Relaxed structures: Fm-3m LiF(100) on P212121 As2O5(100)

10 cells of LiF(100) on 1 of As2O5(100), with [021] along [010]; the film is strained by −2.4% and −4.4% in the plane and +2.7% along its normal. The learned potential PET-MAD placed the film on the substrate, for up to three pairs of terminations. DFT then relaxed up to 6 Å on each side of the interface, with the rest of the substrate held and the rest of the film rigid, and the same atoms of each slab alone.

The interface (32 As, 90 F, 90 Li and 80 O atoms), relaxed in r2SCAN+rVV10:
292
Lattice="8.477 0 0 0 8.6553 0 0 0 51.84" pbc="T T F"
O 7.435 2.002 6.679
As 2.834 0.745 6.874
O 1.712 1.996 7.478
O 4.303 1.399 7.712
As 0.009 1.765 7.863
O 2.445 8.08 8.018
O 0.004 0.091 8.372
O 6.372 4.115 8.837
O 4.939 3.959 8.862
O 5.036 6.598 8.96
As 4.605 2.241 9.157
O 0.029 2.788 9.247
As 1.27 7.916 9.335
O 6.098 1.767 9.768
O 8.32 7.013 9.935
O 2.282 6.561 9.952
O 3.285 2.226 10.202
As 4.028 6.773 10.192
As 7.109 3.267 10.322
O 1.482 0.466 10.524
O 4.093 8.481 10.592
O 8.382 4.468 10.957
O 5.803 3.841 11.411
As 8.205 6.095 11.38
As 2.973 0.867 11.493
O 7.619 2.04 11.538
O 4.104 5.807 11.619
O 6.595 6.437 11.793
O 1.949 2.167 12.29
O 4.442 1.444 12.396
O 0.915 6.415 12.517
As 5.521 5.169 12.602
As 0.323 1.861 12.7
O 2.675 8.29 12.759
O 0.039 0.206 12.959
O 4.277 4.122 13.443
As 4.519 2.456 13.742
O 6.922 4.696 13.652
O 5.162 6.545 13.828
As 1.291 7.803 13.77
O 0.182 2.88 14.011
O 6.151 2.177 14.161
O 2.326 6.505 14.558
O 8.294 7.207 14.708
O 3.315 2.217 14.892
As 7.186 3.476 14.95
As 3.958 6.784 14.978
O 1.555 0.368 15.068
O 4.2 8.449 15.277
O 8.438 4.534 15.76
O 5.794 3.959 15.969
As 2.948 0.852 16.088
O 7.553 2.111 16.145
As 8.197 6.199 16.059
O 4.056 5.776 16.329
O 6.565 6.478 16.479
O 1.912 2.151 16.876
O 4.421 1.448 17.026
O 0.924 6.438 17.21
As 0.28 1.872 17.296
As 5.529 5.18 17.267
O 2.683 8.287 17.386
O 0.039 0.206 17.595
O 4.277 4.122 18.078
O 6.922 4.696 18.287
As 4.519 2.456 18.377
As 1.291 7.803 18.405
O 5.162 6.545 18.463
O 0.182 2.88 18.647
O 6.151 2.177 18.797
O 2.326 6.505 19.194
O 8.294 7.207 19.343
O 3.315 2.217 19.527
As 7.186 3.476 19.585
As 3.958 6.784 19.613
O 1.555 0.368 19.703
O 4.2 8.449 19.912
O 8.422 4.527 20.387
O 5.812 3.954 20.606
As 8.151 6.184 20.656
As 2.984 0.852 20.755
O 7.556 2.085 20.792
O 4.042 5.774 20.953
O 6.536 6.491 21.087
O 1.869 2.086 21.562
O 4.373 1.509 21.687
O 0.884 6.341 21.806
As 0.253 1.724 21.913
As 5.498 5.181 21.874
O 2.654 8.199 21.981
O 0.026 0.084 22.266
O 4.382 4.159 22.777
O 6.973 4.8 22.89
As 1.306 7.622 22.997
O 5.152 6.614 23.11
As 4.404 2.407 23.21
O 6.215 2.233 23.279
O 0.183 2.597 23.39
O 2.373 6.265 23.694
As 7.24 3.502 23.977
O 8.38 7.085 24.055
As 3.941 6.513 24.269
O 1.767 0.099 24.457
O 3.095 0.377 24.486
O 0.074 4.388 24.89
O 3.871 7.954 25.259
O 6.219 3.513 25.422
As 8.472 6.033 25.41
O 4.226 5.342 25.457
O 6.803 6.171 25.957
As 5.674 4.867 26.472
O 1.136 6.367 26.493
Li 1.504 6.486 28.459
F 4.098 3.034 28.841
F 6.643 3.901 28.847
F 3.238 5.619 28.837
F 5.77 6.47 28.829
F 2.378 8.222 28.838
Li 0.692 0.422 28.902
F 4.928 0.426 28.862
Li 3.228 1.292 28.907
F 7.471 1.305 28.856
Li 5.777 2.14 28.941
F 1.545 2.164 28.86
Li 8.34 3.017 28.943
Li 2.374 3.904 28.9
F 0.675 4.746 28.893
Li 4.051 7.361 28.915
F 8.296 7.366 28.905
Li 6.622 8.227 28.911
Li 7.513 5.657 29.027
Li 4.893 4.75 29.075
F 0.69 0.442 30.923
Li 4.922 0.428 30.916
F 3.233 1.293 30.916
Li 7.475 1.294 30.92
Li 1.54 2.163 30.913
F 5.776 2.17 30.919
Li 4.069 3.016 30.945
F 8.319 3.032 30.929
F 2.393 3.893 30.918
Li 0.71 4.785 30.9
F 4.926 4.762 30.944
Li 3.19 5.646 30.901
F 7.458 5.626 30.942
F 4.08 7.352 30.912
Li 8.345 7.361 30.899
Li 2.365 8.196 30.87
F 6.619 8.223 30.924
Li 6.635 3.889 30.973
F 1.532 6.493 30.989
Li 5.772 6.508 30.966
Li 0.693 0.433 32.96
F 4.928 0.435 32.959
Li 3.226 1.293 32.962
F 7.47 1.304 32.962
F 1.539 2.168 32.961
Li 5.774 2.161 32.975
F 4.08 3.028 32.962
Li 8.325 3.033 32.968
Li 2.381 3.902 32.966
F 6.62 3.897 32.966
F 0.686 4.758 32.972
Li 4.92 4.765 32.978
F 3.235 5.626 32.972
Li 7.479 5.635 32.975
Li 1.535 6.498 32.957
F 5.772 6.496 32.965
Li 4.068 7.361 32.968
F 8.312 7.365 32.974
F 2.386 8.229 32.971
Li 6.626 8.229 32.968
F 0.688 0.437 35.004
Li 4.926 0.437 35.004
F 3.231 1.302 35.004
Li 7.47 1.302 35.004
Li 1.536 2.168 35.004
F 5.774 2.168 35.004
Li 4.079 3.033 35.004
F 8.317 3.033 35.004
F 2.383 3.899 35.004
Li 6.622 3.899 35.004
Li 0.688 4.764 35.004
F 4.926 4.764 35.004
Li 3.231 5.63 35.004
F 7.47 5.63 35.004
F 1.536 6.495 35.004
Li 5.774 6.495 35.004
F 4.079 7.361 35.004
Li 8.317 7.361 35.004
Li 2.383 8.226 35.004
F 6.622 8.226 35.004
Li 0.688 0.437 37.041
F 4.926 0.437 37.041
Li 3.231 1.302 37.041
F 7.47 1.302 37.041
F 1.536 2.168 37.041
Li 5.774 2.168 37.041
F 4.079 3.033 37.041
Li 8.317 3.033 37.041
Li 2.383 3.899 37.041
F 6.622 3.899 37.041
F 0.688 4.764 37.041
Li 4.926 4.764 37.041
F 3.231 5.63 37.041
Li 7.47 5.63 37.041
Li 1.536 6.495 37.041
F 5.774 6.495 37.041
Li 4.079 7.361 37.041
F 8.317 7.361 37.041
F 2.383 8.226 37.041
Li 6.622 8.226 37.041
F 0.688 0.437 39.077
Li 4.926 0.437 39.077
F 3.231 1.302 39.077
Li 7.47 1.302 39.077
Li 1.536 2.168 39.077
F 5.774 2.168 39.077
Li 4.079 3.033 39.077
F 8.317 3.033 39.077
F 2.383 3.899 39.077
Li 6.622 3.899 39.077
Li 0.688 4.764 39.077
F 4.926 4.764 39.077
Li 3.231 5.63 39.077
F 7.47 5.63 39.077
F 1.536 6.495 39.077
Li 5.774 6.495 39.077
F 4.079 7.361 39.077
Li 8.317 7.361 39.077
Li 2.383 8.226 39.077
F 6.622 8.226 39.077
Li 0.688 0.437 41.114
F 4.926 0.437 41.114
Li 3.231 1.302 41.114
F 7.47 1.302 41.114
F 1.536 2.168 41.114
Li 5.774 2.168 41.114
F 4.079 3.033 41.114
Li 8.317 3.033 41.114
Li 2.383 3.899 41.114
F 6.622 3.899 41.114
F 0.688 4.764 41.114
Li 4.926 4.764 41.114
F 3.231 5.63 41.114
Li 7.47 5.63 41.114
Li 1.536 6.495 41.114
F 5.774 6.495 41.114
Li 4.079 7.361 41.114
F 8.317 7.361 41.114
F 2.383 8.226 41.114
Li 6.622 8.226 41.114
F 0.691 0.437 43.158
Li 4.929 0.437 43.163
F 3.234 1.302 43.158
Li 7.472 1.303 43.163
Li 1.538 2.168 43.163
F 5.777 2.168 43.158
Li 4.081 3.034 43.163
F 8.32 3.033 43.158
F 2.386 3.899 43.158
Li 6.624 3.899 43.163
Li 0.69 4.765 43.163
F 4.929 4.764 43.158
Li 3.234 5.63 43.163
F 7.472 5.63 43.158
F 1.538 6.495 43.158
Li 5.777 6.496 43.163
F 4.081 7.361 43.158
Li 8.32 7.361 43.163
Li 2.386 8.227 43.163
F 6.625 8.226 43.158
Li 0.691 0.434 45.148
Li 3.234 1.3 45.148
Li 5.777 2.166 45.148
Li 8.32 3.031 45.148
Li 2.386 3.897 45.148
Li 4.929 4.762 45.148
Li 7.472 5.628 45.148
Li 1.538 6.493 45.148
Li 4.081 7.359 45.148
Li 6.624 8.224 45.148
F 4.93 0.437 45.23
F 7.473 1.302 45.23
F 1.54 2.168 45.23
F 4.083 3.033 45.23
F 6.626 3.899 45.23
F 0.692 4.764 45.23
F 3.235 5.63 45.23
F 5.778 6.495 45.23
F 8.321 7.361 45.23
F 2.387 8.226 45.23

The strained slab of Fm-3m LiF(100) alone (90 F and 90 Li atoms), relaxed in r2SCAN+rVV10:
180
Lattice="8.477 0 0 0 8.6553 0 0 0 30.24" pbc="T T F"
F 1.68 0 6.949
F 4.223 0.865 6.949
F 6.766 1.731 6.948
F 3.375 3.462 6.949
F 5.918 4.327 6.949
F 8.462 5.193 6.948
F 2.528 6.058 6.948
F 5.071 6.924 6.949
F 7.614 7.79 6.948
Li 5.919 0 7.007
Li 8.461 0.864 7.007
Li 2.528 1.73 7.008
F 0.832 2.596 6.95
Li 5.071 2.596 7.006
Li 7.614 3.462 7.007
Li 1.681 4.328 7.006
Li 4.223 5.193 7.007
Li 6.766 6.059 7.007
Li 0.833 6.924 7.006
Li 3.376 7.789 7.007
Li 1.679 -0.001 8.997
F 5.918 0 9.008
Li 4.223 0.866 8.997
F 8.461 0.866 9.008
F 2.527 1.731 9.008
Li 6.765 1.731 8.998
Li 0.831 2.597 8.992
F 5.07 2.597 9.008
Li 3.375 3.462 8.997
F 7.613 3.462 9.007
F 1.679 4.328 9.008
Li 5.918 4.328 8.996
F 4.223 5.193 9.008
Li 8.461 5.194 8.998
Li 2.527 6.059 8.998
F 6.766 6.059 9.008
F 0.832 6.924 9.008
Li 5.07 6.925 8.997
F 3.375 7.79 9.008
Li 7.614 7.79 8.998
F 1.679 0 11.046
Li 5.917 0 11.047
F 4.222 0.866 11.046
Li 8.46 0.866 11.045
Li 2.526 1.732 11.046
F 6.765 1.732 11.046
F 0.831 2.597 11.047
Li 5.069 2.597 11.047
F 3.374 3.463 11.046
Li 7.613 3.462 11.047
Li 1.678 4.327 11.046
F 5.917 4.328 11.046
Li 4.222 5.193 11.046
F 8.46 5.194 11.046
F 2.526 6.059 11.046
Li 6.764 6.059 11.046
Li 0.831 6.925 11.048
F 5.07 6.925 11.046
Li 3.374 7.791 11.047
F 7.613 7.79 11.046
Li 1.678 0.001 13.085
F 5.916 0.001 13.085
Li 4.221 0.867 13.085
F 8.459 0.867 13.085
F 2.526 1.732 13.085
Li 6.764 1.732 13.085
Li 0.83 2.598 13.085
F 5.069 2.598 13.085
Li 3.373 3.463 13.085
F 7.612 3.463 13.085
F 1.678 4.329 13.085
Li 5.916 4.329 13.085
F 4.221 5.195 13.085
Li 8.459 5.195 13.085
Li 2.526 6.06 13.085
F 6.764 6.06 13.085
F 0.83 6.926 13.085
Li 5.069 6.926 13.085
F 3.373 7.791 13.085
Li 7.612 7.791 13.085
F 1.678 0.001 15.122
Li 5.916 0.001 15.122
F 4.221 0.867 15.122
Li 8.459 0.867 15.122
Li 2.526 1.732 15.122
F 6.764 1.732 15.122
F 0.83 2.598 15.122
Li 5.069 2.598 15.122
F 3.373 3.463 15.122
Li 7.612 3.463 15.122
Li 1.678 4.329 15.122
F 5.916 4.329 15.122
Li 4.221 5.195 15.122
F 8.459 5.195 15.122
F 2.526 6.06 15.122
Li 6.764 6.06 15.122
Li 0.83 6.926 15.122
F 5.069 6.926 15.122
Li 3.373 7.791 15.122
F 7.612 7.791 15.122
Li 1.678 0.001 17.158
F 5.916 0.001 17.158
Li 4.221 0.867 17.158
F 8.459 0.867 17.158
F 2.526 1.732 17.158
Li 6.764 1.732 17.158
Li 0.83 2.598 17.158
F 5.069 2.598 17.158
Li 3.373 3.463 17.158
F 7.612 3.463 17.158
F 1.678 4.329 17.158
Li 5.916 4.329 17.158
F 4.221 5.195 17.158
Li 8.459 5.195 17.158
Li 2.526 6.06 17.158
F 6.764 6.06 17.158
F 0.83 6.926 17.158
Li 5.069 6.926 17.158
F 3.373 7.791 17.158
Li 7.612 7.791 17.158
F 1.678 0.001 19.195
Li 5.916 0.001 19.195
F 4.221 0.867 19.195
Li 8.459 0.867 19.195
Li 2.526 1.732 19.195
F 6.764 1.732 19.195
F 0.83 2.598 19.195
Li 5.069 2.598 19.195
F 3.373 3.463 19.195
Li 7.612 3.463 19.195
Li 1.678 4.329 19.195
F 5.916 4.329 19.195
Li 4.221 5.195 19.195
F 8.459 5.195 19.195
F 2.526 6.06 19.195
Li 6.764 6.06 19.195
Li 0.83 6.926 19.195
F 5.069 6.926 19.195
Li 3.373 7.791 19.195
F 7.612 7.791 19.195
Li 1.68 0.002 21.244
F 5.919 0.001 21.239
Li 4.223 0.867 21.244
F 8.462 0.867 21.239
F 2.528 1.732 21.239
Li 6.766 1.733 21.244
Li 0.833 2.598 21.244
F 5.071 2.598 21.239
Li 3.376 3.464 21.244
F 7.614 3.464 21.239
F 1.681 4.329 21.239
Li 5.919 4.329 21.244
F 4.224 5.195 21.239
Li 8.462 5.195 21.244
Li 2.528 6.061 21.244
F 6.767 6.06 21.239
F 0.833 6.926 21.239
Li 5.071 6.926 21.244
F 3.376 7.791 21.239
Li 7.614 7.792 21.244
Li 5.919 -0.001 23.229
Li 8.462 0.865 23.229
Li 2.528 1.73 23.229
Li 5.071 2.596 23.229
Li 7.614 3.461 23.229
Li 1.68 4.327 23.229
Li 4.223 5.192 23.229
Li 6.767 6.058 23.229
Li 0.833 6.923 23.229
Li 3.376 7.789 23.229
F 1.682 0.001 23.311
F 4.225 0.867 23.311
F 6.768 1.732 23.311
F 0.834 2.598 23.311
F 3.377 3.463 23.311
F 5.92 4.329 23.311
F 8.463 5.194 23.311
F 2.529 6.06 23.311
F 5.072 6.926 23.311
F 7.616 7.791 23.311

The interface (32 As, 90 F, 90 Li and 80 O atoms), relaxed in r2SCAN+rVV10:
292
Lattice="8.477 0 0 0 8.6553 0 0 0 51.2" pbc="T T F"
O 7.46 2.212 6.692
O 1.593 1.236 7.587
O 4.351 1.168 7.639
O 1.888 8.498 7.787
As 8.322 1.661 7.927
As 5.561 5.019 7.959
O 4.284 3.909 8.555
O 8.014 0.108 8.653
As 4.475 2.191 8.865
O 4.971 6.494 8.913
O 6.882 4.634 9.035
O 0.086 2.736 9.26
As 1.028 7.979 9.287
O 6.08 2.087 9.526
O 2.28 6.628 9.54
O 8.324 6.819 9.871
O 3.3 2.152 10.147
As 3.882 6.777 10.162
As 7.144 3.337 10.25
O 1.429 0.397 10.53
O 4.11 8.427 10.51
O 8.43 4.377 11.125
O 5.777 3.91 11.295
As 2.971 0.901 11.399
As 8.202 6.02 11.378
O 7.524 2.022 11.477
O 4.021 5.786 11.52
O 6.591 6.431 11.735
O 1.916 2.174 12.204
O 4.447 1.439 12.318
O 0.958 6.446 12.421
As 5.522 5.154 12.534
As 0.282 1.867 12.597
O 2.687 8.304 12.674
O 0.039 0.206 12.876
O 4.277 4.122 13.359
O 6.922 4.696 13.568
As 4.519 2.456 13.658
O 5.162 6.545 13.744
As 1.291 7.803 13.687
O 0.182 2.88 13.928
O 6.151 2.177 14.078
O 2.326 6.505 14.475
O 8.294 7.207 14.625
O 3.315 2.217 14.809
As 7.186 3.476 14.866
As 3.958 6.784 14.895
O 1.555 0.368 14.985
O 4.2 8.449 15.194
O 8.438 4.534 15.677
O 5.794 3.959 15.886
As 2.948 0.852 16.004
As 8.197 6.199 15.976
O 7.553 2.111 16.062
O 4.056 5.776 16.246
O 6.565 6.478 16.396
O 1.912 2.151 16.793
O 4.421 1.448 16.942
O 0.924 6.438 17.126
As 0.28 1.872 17.212
As 5.529 5.18 17.184
O 2.683 8.287 17.302
O 0.039 0.206 17.511
O 4.277 4.122 17.995
O 6.922 4.696 18.203
As 4.519 2.456 18.293
As 1.291 7.803 18.322
O 5.162 6.545 18.38
O 0.182 2.88 18.563
O 6.151 2.177 18.713
O 2.326 6.505 19.11
O 8.294 7.207 19.26
O 3.315 2.217 19.444
As 7.186 3.476 19.501
As 3.958 6.784 19.53
O 1.555 0.368 19.62
O 4.2 8.449 19.829
O 8.431 4.531 20.295
O 5.812 3.97 20.544
As 2.948 0.834 20.648
As 8.202 6.191 20.595
O 7.571 2.125 20.724
O 4.059 5.754 20.853
O 6.587 6.475 21.046
O 1.91 2.124 21.447
O 4.409 1.442 21.589
O 0.996 6.388 21.659
As 0.288 1.778 21.839
As 5.509 5.21 21.841
O 2.712 8.241 21.896
O 0.068 0.126 22.052
O 4.316 4.091 22.661
As 4.596 2.428 22.936
O 6.927 4.738 22.881
As 1.33 7.695 22.913
O 5.115 6.544 23.016
O 6.235 2.181 23.255
O 0.229 2.689 23.291
O 2.393 6.422 23.675
O 8.334 7.116 23.767
O 1.591 0.323 24.143
As 7.345 3.531 24.05
O 3.59 2.138 24.253
As 3.987 6.559 24.308
O 0.113 4.591 24.845
O 4.158 8.206 24.82
As 2.879 0.753 25.243
As 8.319 6.261 25.263
O 6.675 3.106 25.505
O 4.265 5.439 25.465
O 6.791 6.479 25.891
O 1.144 6.81 26.128
Li 4.25 5.222 27.623
F 4.226 0.878 27.934
F 0.844 2.6 27.997
Li 7.597 3.449 27.979
F 3.384 3.468 27.967
F 5.911 4.345 28.027
F 8.465 5.19 28
Li 6.733 6.084 27.962
F 1.718 0.039 28.088
Li 5.926 0.01 28.082
Li 8.473 0.888 28.119
F 6.771 1.727 28.072
Li 5.088 2.617 28.054
Li 1.701 4.335 28.083
F 2.583 6.055 28.118
Li 0.875 6.952 28.09
F 5.061 6.961 28.073
F 7.633 7.822 28.088
Li 2.541 1.768 28.169
Li 3.397 7.793 28.201
Li 5.913 4.357 30.04
Li 1.682 0.013 30.129
F 5.915 0.015 30.104
F 8.473 0.882 30.111
F 2.543 1.757 30.099
Li 6.769 1.75 30.081
Li 0.827 2.619 30.104
F 5.069 2.607 30.08
Li 3.402 3.512 30.072
F 7.617 3.478 30.084
F 1.682 4.333 30.085
Li 8.454 5.204 30.084
Li 2.555 6.053 30.115
F 6.778 6.07 30.1
F 0.846 6.932 30.104
Li 5.08 6.904 30.072
F 3.386 7.818 30.127
Li 7.611 7.791 30.102
Li 4.24 0.887 30.152
F 4.232 5.204 30.173
F 1.686 0.016 32.145
Li 5.926 0.007 32.144
F 4.229 0.883 32.147
Li 8.461 0.879 32.147
F 6.769 1.743 32.139
F 0.835 2.61 32.14
Li 5.079 2.621 32.144
Li 7.613 3.478 32.133
Li 1.686 4.34 32.148
Li 4.235 5.204 32.146
F 8.469 5.203 32.141
Li 6.767 6.064 32.136
Li 0.835 6.931 32.147
F 7.622 7.801 32.144
Li 2.533 1.752 32.151
F 3.377 3.471 32.152
F 5.928 4.335 32.154
F 2.529 6.072 32.154
F 5.08 6.941 32.158
Li 3.385 7.796 32.154
Li 1.685 0.011 34.185
F 5.923 0.011 34.185
Li 4.228 0.876 34.185
F 8.466 0.876 34.185
F 2.532 1.742 34.185
Li 6.771 1.742 34.185
Li 0.837 2.607 34.185
F 5.075 2.607 34.185
Li 3.38 3.473 34.185
F 7.618 3.473 34.185
F 1.685 4.338 34.185
Li 5.923 4.338 34.185
F 4.228 5.204 34.185
Li 8.466 5.204 34.185
Li 2.532 6.069 34.185
F 6.771 6.069 34.185
F 0.837 6.935 34.185
Li 5.075 6.935 34.185
F 3.38 7.8 34.185
Li 7.618 7.8 34.185
F 1.685 0.011 36.222
Li 5.923 0.011 36.222
F 4.228 0.876 36.222
Li 8.466 0.876 36.222
Li 2.532 1.742 36.222
F 6.771 1.742 36.222
F 0.837 2.607 36.222
Li 5.075 2.607 36.222
F 3.38 3.473 36.222
Li 7.618 3.473 36.222
Li 1.685 4.338 36.222
F 5.923 4.338 36.222
Li 4.228 5.204 36.222
F 8.466 5.204 36.222
F 2.532 6.069 36.222
Li 6.771 6.069 36.222
Li 0.837 6.935 36.222
F 5.075 6.935 36.222
Li 3.38 7.8 36.222
F 7.618 7.8 36.222
Li 1.685 0.011 38.258
F 5.923 0.011 38.258
Li 4.228 0.876 38.258
F 8.466 0.876 38.258
F 2.532 1.742 38.258
Li 6.771 1.742 38.258
Li 0.837 2.607 38.258
F 5.075 2.607 38.258
Li 3.38 3.473 38.258
F 7.618 3.473 38.258
F 1.685 4.338 38.258
Li 5.923 4.338 38.258
F 4.228 5.204 38.258
Li 8.466 5.204 38.258
Li 2.532 6.069 38.258
F 6.771 6.069 38.258
F 0.837 6.935 38.258
Li 5.075 6.935 38.258
F 3.38 7.8 38.258
Li 7.618 7.8 38.258
F 1.685 0.011 40.295
Li 5.923 0.011 40.295
F 4.228 0.876 40.295
Li 8.466 0.876 40.295
Li 2.532 1.742 40.295
F 6.771 1.742 40.295
F 0.837 2.607 40.295
Li 5.075 2.607 40.295
F 3.38 3.473 40.295
Li 7.618 3.473 40.295
Li 1.685 4.338 40.295
F 5.923 4.338 40.295
Li 4.228 5.204 40.295
F 8.466 5.204 40.295
F 2.532 6.069 40.295
Li 6.771 6.069 40.295
Li 0.837 6.935 40.295
F 5.075 6.935 40.295
Li 3.38 7.8 40.295
F 7.618 7.8 40.295
Li 1.687 0.011 42.344
F 5.926 0.011 42.339
Li 4.23 0.876 42.344
F 8.469 0.876 42.339
F 2.535 1.742 42.339
Li 6.773 1.742 42.344
Li 0.839 2.608 42.344
F 5.078 2.607 42.339
Li 3.382 3.473 42.344
F 7.621 3.473 42.339
F 1.687 4.338 42.339
Li 5.926 4.339 42.344
F 4.23 5.204 42.339
Li 8.469 5.204 42.344
Li 2.535 6.07 42.344
F 6.773 6.069 42.339
F 0.84 6.935 42.339
Li 5.078 6.935 42.344
F 3.383 7.8 42.339
Li 7.621 7.801 42.344
Li 5.926 0.008 44.329
Li 8.469 0.874 44.329
Li 2.535 1.739 44.329
Li 5.078 2.605 44.329
Li 7.621 3.47 44.329
Li 1.687 4.336 44.329
Li 4.23 5.202 44.329
Li 6.773 6.067 44.329
Li 0.839 6.933 44.329
Li 3.382 7.798 44.329
F 1.688 0.011 44.411
F 4.231 0.876 44.411
F 6.775 1.742 44.411
F 0.841 2.607 44.411
F 3.384 3.473 44.411
F 5.927 4.338 44.411
F 8.47 5.204 44.411
F 2.536 6.069 44.411
F 5.079 6.935 44.411
F 7.622 7.8 44.411
